Relaxed structures: Pm-3m CsCl(110) on I4/mcm TlSe(110)

5 cells of CsCl(110) on 3 of TlSe(110), with [1-1-1] along [001]; the film is strained by +4.5% and −3.0% in the plane and −0.6% along its normal. The learned potential PET-MAD placed the film on the substrate, for up to three pairs of terminations. DFT then relaxed up to 6 Å on each side of the interface, with the rest of the substrate held and the rest of the film rigid, and the same atoms of each slab alone.

The interface (35 Cl, 35 Cs, 48 Se and 48 Tl atoms), relaxed in r2SCAN+rVV10:
166
Lattice="3.7042 5.9855 0 -16.3595 5.9855 0 0 0 56" pbc="T T F"
Tl -10.64 4.391 6.847
Tl -3.952 4.391 6.847
Tl -13.624 10.376 6.847
Se -2.395 1.482 7.315
Se -12.067 7.468 7.315
Se -5.379 7.468 7.315
Tl -1.359 2.881 9.342
Tl -13.162 6.093 9.332
Tl -6.474 6.092 9.332
Tl 0.214 6.092 9.332
Tl -11.031 8.866 9.342
Tl -4.343 8.866 9.342
Se -5.476 3.537 9.415
Se 1.212 3.537 9.415
Se -9.045 5.426 9.378
Se -2.357 5.426 9.378
Se -8.46 9.523 9.415
Se -12.028 11.412 9.378
Se -2.424 1.488 11.396
Se -12.096 7.473 11.396
Se -5.408 7.473 11.396
Tl 0.926 1.496 12.255
Tl -10.598 4.489 12.255
Tl -3.91 4.489 12.255
Tl 2.778 4.489 12.255
Tl -8.745 7.482 12.255
Tl -2.058 7.482 12.255
Se -7.254 4.489 13.054
Se -0.566 4.489 13.054
Se -10.237 10.475 13.054
Se -0.679 0.42 15.099
Se -4.156 2.572 15.099
Tl -8.18 2.993 15.099
Tl -1.492 2.993 15.099
Tl -13.015 5.986 15.099
Tl -6.328 5.986 15.099
Tl 0.36 5.985 15.099
Se -10.351 6.406 15.099
Se -3.663 6.406 15.099
Se -13.828 8.558 15.099
Se -7.14 8.558 15.099
Tl -11.163 8.978 15.099
Se -7.254 4.489 17.143
Se -0.566 4.489 17.143
Se -10.237 10.475 17.143
Tl 0.926 1.496 17.942
Tl -10.598 4.489 17.942
Tl -3.91 4.489 17.942
Tl 2.778 4.489 17.942
Tl -8.745 7.482 17.942
Tl -2.058 7.482 17.942
Se -2.418 1.496 18.741
Se -12.089 7.482 18.741
Se -5.402 7.482 18.741
Tl -8.18 2.993 20.786
Tl -1.492 2.993 20.786
Se -5.515 3.413 20.786
Se 1.173 3.413 20.786
Se -8.992 5.565 20.786
Se -2.304 5.565 20.786
Tl -13.015 5.986 20.786
Tl -6.328 5.986 20.786
Tl 0.36 5.985 20.786
Tl -11.163 8.978 20.786
Se -8.499 9.399 20.786
Se -11.976 11.55 20.786
Se -2.418 1.496 22.83
Se -12.089 7.482 22.83
Se -5.402 7.482 22.83
Tl 0.893 1.503 23.626
Tl -10.56 4.523 23.609
Tl 2.76 4.494 23.616
Tl -8.681 7.52 23.646
Tl -3.9 4.519 23.686
Tl -2.042 7.512 23.702
Se -10.243 10.472 24.347
Se -7.268 4.457 24.527
Se -0.564 4.523 24.51
Tl -12.971 5.949 26.376
Se -10.355 6.432 26.363
Se -13.829 8.525 26.386
Tl -11.215 9.011 26.382
Se -0.634 0.501 26.527
Tl 0.447 5.977 26.542
Se -4.145 2.547 26.58
Tl -1.526 3.064 26.564
Tl -6.307 5.914 26.585
Se -3.684 6.426 26.566
Se -7.2 8.471 26.589
Tl -4.576 8.984 26.558
Se -10.232 10.468 28.419
Se -7.369 4.482 28.609
Se -0.464 4.486 28.593
Tl -15.247 7.417 29.013
Tl -9.005 7.401 29.044
Tl -2.056 7.398 29.236
Cs -9.886 4.272 31.621
Cs 2.083 4.342 31.673
Cl -12.069 7.312 31.721
Cl -4.007 7.329 31.809
Cl -0.085 7.296 31.819
Cs -1.918 4.224 31.897
Cs -5.881 4.421 31.909
Cl 0.207 1.292 31.976
Cl -7.997 7.309 31.971
Cs -10.225 10.307 31.975
Cl -7.918 4.327 34.67
Cl -3.895 4.318 34.728
Cl 0.123 4.297 34.669
Cs -14.064 7.331 34.707
Cs -10.083 7.272 34.699
Cs -2.046 7.311 34.701
Cl -12.262 10.301 34.698
Cl -8.185 10.289 34.692
Cs -1.759 1.285 34.755
Cs -6.034 7.348 34.756
Cl 0.271 1.32 37.586
Cs -9.915 4.312 37.586
Cs -5.903 4.312 37.586
Cs -1.89 4.312 37.586
Cs 2.123 4.312 37.586
Cl -12.076 7.305 37.586
Cl -8.063 7.305 37.586
Cl -4.051 7.305 37.586
Cl -0.038 7.305 37.586
Cs -10.224 10.298 37.586
Cs -1.736 1.32 40.461
Cl -7.909 4.312 40.461
Cl -3.896 4.312 40.461
Cl 0.116 4.312 40.461
Cs -14.082 7.305 40.461
Cs -10.07 7.305 40.461
Cs -6.057 7.305 40.461
Cs -2.044 7.305 40.461
Cl -12.23 10.298 40.461
Cl -8.218 10.298 40.461
Cl 0.271 1.32 43.336
Cs -9.915 4.312 43.336
Cs -5.903 4.312 43.336
Cs -1.89 4.312 43.336
Cs 2.123 4.312 43.336
Cl -12.076 7.305 43.336
Cl -8.063 7.305 43.336
Cl -4.051 7.305 43.336
Cl -0.038 7.305 43.336
Cs -10.224 10.298 43.336
Cs -1.729 1.325 46.226
Cs -14.075 7.311 46.226
Cs -10.063 7.311 46.226
Cs -6.05 7.311 46.226
Cs -2.037 7.311 46.226
Cl -7.913 4.313 46.251
Cl -3.901 4.313 46.251
Cl 0.112 4.313 46.251
Cl -12.235 10.298 46.251
Cl -8.222 10.298 46.251
Cl 0.271 1.315 49.073
Cs -9.914 4.312 49.092
Cs -5.901 4.312 49.092
Cs -1.888 4.312 49.092
Cs 2.125 4.312 49.092
Cl -12.076 7.301 49.073
Cl -8.063 7.301 49.073
Cl -4.051 7.301 49.073
Cl -0.038 7.301 49.073
Cs -10.222 10.297 49.092

The strained slab of Pm-3m CsCl(110) alone (35 Cl and 35 Cs atoms), relaxed in r2SCAN+rVV10:
70
Lattice="3.7042 5.9855 0 -16.3595 5.9855 0 0 0 30.72" pbc="T T F"
Cl 0.27 1.309 6.747
Cs -9.902 4.306 6.731
Cs -5.892 4.315 6.736
Cs -1.889 4.319 6.728
Cs 2.123 4.309 6.726
Cl -8.056 7.3 6.746
Cl -4.05 7.304 6.747
Cs -10.216 10.305 6.722
Cl -12.071 7.304 6.751
Cl -0.043 7.3 6.752
Cs -1.722 1.305 9.596
Cl -7.907 4.311 9.574
Cl -3.894 4.308 9.578
Cl 0.121 4.304 9.575
Cs -14.073 7.298 9.59
Cs -10.065 7.299 9.587
Cs -6.059 7.307 9.598
Cs -2.04 7.305 9.594
Cl -12.227 10.291 9.569
Cl -8.212 10.289 9.574
Cl 0.277 1.317 12.492
Cs -9.91 4.31 12.492
Cs -5.897 4.31 12.492
Cs -1.884 4.31 12.492
Cs 2.129 4.31 12.492
Cl -12.07 7.302 12.492
Cl -8.057 7.302 12.492
Cl -4.045 7.302 12.492
Cl -0.032 7.302 12.492
Cs -10.218 10.295 12.492
Cs -1.73 1.317 15.367
Cl -7.903 4.31 15.367
Cl -3.891 4.31 15.367
Cl 0.122 4.31 15.367
Cs -14.077 7.302 15.367
Cs -10.064 7.302 15.367
Cs -6.051 7.302 15.367
Cs -2.038 7.302 15.367
Cl -12.225 10.295 15.367
Cl -8.212 10.295 15.367
Cl 0.277 1.317 18.242
Cs -9.91 4.31 18.242
Cs -5.897 4.31 18.242
Cs -1.884 4.31 18.242
Cs 2.129 4.31 18.242
Cl -12.07 7.302 18.242
Cl -8.057 7.302 18.242
Cl -4.045 7.302 18.242
Cl -0.032 7.302 18.242
Cs -10.218 10.295 18.242
Cs -1.723 1.323 21.132
Cs -14.069 7.308 21.132
Cs -10.057 7.308 21.132
Cs -6.044 7.308 21.132
Cs -2.031 7.308 21.132
Cl -7.907 4.31 21.157
Cl -3.895 4.31 21.157
Cl 0.118 4.31 21.157
Cl -12.229 10.295 21.157
Cl -8.216 10.295 21.157
Cl 0.276 1.312 23.979
Cs -9.908 4.309 23.998
Cs -5.895 4.309 23.998
Cs -1.882 4.309 23.998
Cs 2.131 4.309 23.998
Cl -12.07 7.298 23.979
Cl -8.058 7.298 23.979
Cl -4.045 7.298 23.979
Cl -0.032 7.298 23.979
Cs -10.216 10.294 23.998
